Relaxed structures: K2PdF3Cl

In K2PdF3Cl, every F atom was replaced by H or Br. Each began in the structure of K2PdF3Cl, and the atoms and the lattice relaxed within its symmetry.

K2PdF3Cl (Amm2), relaxed in HSE06 (VASP):
{"group": "Amm2", "cell": {"a": 3.657, "b": 9.734, "c": 8.158}, "sites": [["Cl", "2b", 0.5, 0, 0.5496], ["F", "2b", 0.5, 0, 0.027], ["F", "4e", 0.5, 0.2022, 0.2665], ["K", "4d", 0, 0.2171, 0.9969], ["Pd", "2b", 0.5, 0, 0.2729]]}

K2PdF3Cl (Amm2), relaxed in LDA (GPAW):
{"group": "Amm2", "cell": {"a": 3.465, "b": 9.331, "c": 7.671}, "sites": [["Cl", "2b", 0.5, 0, 0.5632], ["F", "2b", 0.5, 0, 0.0144], ["F", "4e", 0.5, 0.2086, 0.2647], ["K", "4d", 0, 0.2159, 0.998], ["Pd", "2b", 0.5, 0, 0.2733]]}

K2PdF3Cl (Amm2), relaxed in SCAN (VASP):
{"group": "Amm2", "cell": {"a": 3.568, "b": 9.606, "c": 7.914}, "sites": [["Cl", "2b", 0.5, 0, 0.5584], ["F", "2b", 0.5, 0, 0.0198], ["F", "4e", 0.5, 0.205, 0.2649], ["K", "4d", 0, 0.2162, 0.9976], ["Pd", "2b", 0.5, 0, 0.273]]}

K2PdH3Cl (Amm2), relaxed in PBEsol (VASP):
{"group": "Amm2", "cell": {"a": 3.862, "b": 9.012, "c": 7.479}, "sites": [["Cl", "2b", 0.5, 0, 0.5847], ["H", "2b", 0.5, 0, 0.0516], ["H", "4e", 0.5, 0.1823, 0.2477], ["K", "4d", 0, 0.2383, 0.9919], ["Pd", "2b", 0.5, 0, 0.2608]]}

K2PdH3Cl (Amm2), relaxed in r2SCAN (VASP):
{"group": "Amm2", "cell": {"a": 3.875, "b": 9.137, "c": 7.523}, "sites": [["Cl", "2b", 0.5, 0, 0.5876], ["H", "2b", 0.5, 0, 0.0521], ["H", "4e", 0.5, 0.1798, 0.2479], ["K", "4d", 0, 0.2379, 0.9907], ["Pd", "2b", 0.5, 0, 0.2594]]}

K2PdH3Cl (Amm2), relaxed in LDA (GPAW):
{"group": "Amm2", "cell": {"a": 3.744, "b": 8.816, "c": 7.132}, "sites": [["Cl", "2b", 0.5, 0, 0.6001], ["H", "2b", 0.5, 0, 0.0452], ["H", "4e", 0.5, 0.1845, 0.2477], ["K", "4d", 0, 0.2348, 0.9866], ["Pd", "2b", 0.5, 0, 0.2624]]}

K2PdH3Cl (Amm2), relaxed in SCAN (VASP):
{"group": "Amm2", "cell": {"a": 3.865, "b": 9.089, "c": 7.416}, "sites": [["Cl", "2b", 0.5, 0, 0.5922], ["H", "2b", 0.5, 0, 0.0504], ["H", "4e", 0.5, 0.1797, 0.2482], ["K", "4d", 0, 0.2364, 0.9888], ["Pd", "2b", 0.5, 0, 0.2597]]}

K2PdBr3Cl (Amm2), relaxed in HSE06 (VASP):
{"group": "Amm2", "cell": {"a": 4.332, "b": 10.246, "c": 10.727}, "sites": [["Br", "2b", 0.5, 0, 0.043], ["Br", "4e", 0.5, 0.239, 0.2694], ["Cl", "2b", 0.5, 0, 0.4866], ["K", "4d", 0, 0.2397, 0.5192], ["Pd", "2b", 0.5, 0, 0.2696]]}
